Relaxed structures from a DFT study of F on S's site at the I2 stacking fault on (0001) in CdS (P63mc)

They can include metastable forms and reference structures, such as a clean host or a free molecule. Learned potentials proposed many of the starting structures, and made any amorphous part.

A guest at one site (Cd96FS95, charge +1), relaxed in r2SCAN:
192
Lattice="12.4917 -7.2121 0 0 14.4242 0 -2.082 -1.202 27.0713" pbc="T T T"
Cd 10.354 -3.573 0.005
Cd 6.267 3.637 0.031
Cd 2.066 10.786 0.031
Cd 4.602 -0.252 0.166
S 6.253 -3.615 2.534
S 10.412 -3.607 2.538
S 0.045 0.021 2.459
S 8.34 -0.001 2.534
S 2.087 3.557 2.459
S 10.43 3.611 2.531
S 0.013 7.196 2.533
S 4.171 7.193 2.531
S 8.349 7.21 2.533
S 4.18 -0.009 2.587
S 6.26 3.603 2.559
S 2.092 10.809 2.559
Cd 10.437 -6.016 3.362
Cd 4.177 -2.443 3.424
Cd 8.332 -2.406 3.391
Cd 2.075 1.206 3.415
Cd 6.287 1.211 3.424
Cd 10.43 1.202 3.379
Cd 0.019 4.788 3.362
Cd 4.153 4.788 3.364
Cd 8.35 4.811 3.389
Cd 2.091 8.395 3.389
Cd 6.256 8.398 3.379
Cd 0.012 12.041 3.364
S 10.43 -6.018 5.903
S 8.335 -2.408 5.928
S 2.095 1.195 5.934
S 10.422 1.199 5.92
S 0.018 4.795 5.903
S 4.162 4.797 5.906
S 8.339 4.804 5.927
S 2.091 8.408 5.927
S 6.255 8.405 5.92
S 0.01 12.029 5.906
S 4.174 -2.412 5.95
S 6.259 1.198 5.951
Cd 6.262 -3.621 6.78
Cd 10.424 -3.614 6.755
Cd 0.006 -0.005 6.784
Cd 4.178 -0.008 6.788
Cd 8.349 -0.006 6.781
Cd 2.09 3.604 6.783
Cd 6.25 3.614 6.77
Cd 10.425 3.605 6.764
Cd 0.009 7.198 6.761
Cd 4.173 7.2 6.765
Cd 8.344 7.212 6.761
Cd 2.078 10.812 6.771
S 6.25 -3.61 9.321
S 10.414 -3.609 9.3
S 0.004 -0.001 9.321
S 4.168 -0.001 9.326
S 8.335 -0.001 9.322
S 2.086 3.603 9.32
S 6.25 3.609 9.313
S 10.418 3.605 9.308
S 0.004 7.205 9.305
S 4.169 7.207 9.309
S 8.334 7.214 9.306
S 2.082 10.815 9.313
Cd 8.336 4.81 10.145
Cd 2.084 8.408 10.146
Cd 10.412 -6.008 10.153
Cd 4.165 -2.41 10.154
Cd 8.335 -2.408 10.152
Cd 2.086 1.2 10.163
Cd 6.253 1.205 10.154
Cd 10.421 1.202 10.152
Cd -0.001 4.804 10.152
Cd 4.169 4.807 10.158
Cd 6.25 8.408 10.152
Cd 0.003 12.017 10.159
S 10.406 -6.007 12.7
S 4.159 -2.402 12.703
S 8.323 -2.403 12.701
S 2.08 1.203 12.709
S 6.246 1.208 12.703
S 10.414 1.204 12.7
S -0.004 4.806 12.699
S 4.164 4.806 12.705
S 8.33 4.813 12.694
S 2.078 8.412 12.696
S 6.242 8.417 12.7
S -0.001 12.022 12.706
Cd 8.324 -4.806 13.537
Cd 2.079 -1.2 13.545
Cd 6.24 -1.197 13.534
Cd 10.406 -1.201 13.532
Cd -0.004 2.404 13.541
Cd 4.163 2.403 13.545
Cd 8.332 2.409 13.53
Cd 2.079 6.008 13.532
Cd 6.247 6.012 13.532
Cd 10.409 6.014 13.538
Cd 0.002 9.619 13.543
Cd 4.157 9.617 13.534
S 8.321 -4.804 16.091
S 2.069 -1.194 16.099
S 6.229 -1.191 16.088
S 10.401 -1.2 16.086
S -0.009 2.403 16.095
S 4.153 2.403 16.099
S 8.327 2.413 16.084
S 2.074 6.008 16.085
S 6.241 6.017 16.086
S 10.407 6.018 16.092
S -0.003 9.627 16.097
S 4.146 9.625 16.088
Cd 6.235 -3.599 16.903
Cd 10.405 -3.602 16.922
Cd -0.009 0.005 16.94
Cd 4.148 0 16.941
Cd 8.318 0.007 16.905
Cd 2.07 3.607 16.926
Cd 6.24 3.61 16.906
Cd 10.404 3.617 16.925
Cd -0.007 7.217 16.906
Cd 4.154 7.217 16.905
Cd 8.324 7.215 16.922
Cd 2.074 10.832 16.94
S 6.228 -3.596 19.459
S 10.406 -3.602 19.481
S -0.017 0.01 19.504
S 4.131 -0.005 19.502
S 8.312 0.01 19.462
S 2.06 3.605 19.486
S 6.235 3.611 19.462
S 10.4 3.627 19.485
S -0.01 7.22 19.462
S 4.148 7.221 19.462
S 8.323 7.214 19.481
S 2.07 10.85 19.502
Cd 8.308 -4.796 20.27
Cd 6.236 -1.195 20.285
Cd 10.396 -1.189 20.276
Cd -0.016 2.408 20.332
Cd 4.156 2.413 20.283
Cd 8.317 2.413 20.284
Cd 2.069 6.016 20.284
Cd 6.228 6.016 20.276
Cd 10.399 6.022 20.332
Cd -0.011 9.619 20.283
Cd 4.153 9.622 20.285
Cd 2.048 -1.182 20.368
S 8.297 -4.79 22.827
S 6.232 -1.193 22.845
S 10.394 -1.181 22.833
S 4.162 2.413 22.843
S 8.318 2.416 22.843
S 2.067 6.014 22.843
S 6.22 6.014 22.833
S -0.008 9.614 22.843
S 4.15 9.624 22.845
S -0.021 2.422 22.912
S 10.385 6.02 22.912
S 2.009 -1.159 22.959
Cd 10.359 -3.573 23.649
Cd 4.159 0.013 23.645
Cd 8.274 7.24 23.649
Cd 2.069 10.817 23.645
Cd 6.226 -3.594 23.676
Cd -0.082 0.048 23.724
Cd 8.314 0.014 23.666
Cd 2.096 3.622 23.668
Cd 6.241 3.618 23.671
Cd 10.403 3.587 23.668
Cd -0.013 7.211 23.671
Cd 4.145 7.218 23.666
F -0.393 0.228 26.079
S 6.201 -3.58 26.229
S 10.367 -3.62 26.203
S 4.198 0.035 26.214
S 8.369 0.037 26.22
S 2.051 3.519 26.222
S 6.261 3.605 26.224
S 10.47 3.677 26.222
S 0.009 7.2 26.224
S 4.153 7.159 26.22
S 8.319 7.257 26.203
S 2.07 10.772 26.214
Cd 10.392 -8.341 26.999
Cd -0.072 2.384 26.999
Cd 6.311 -1.17 27.062
Cd 8.371 2.45 27.06
Cd -2.068 5.999 27.064
Cd 2.064 5.951 27.06
Cd 6.263 6.004 27.064
Cd 4.169 9.544 27.062
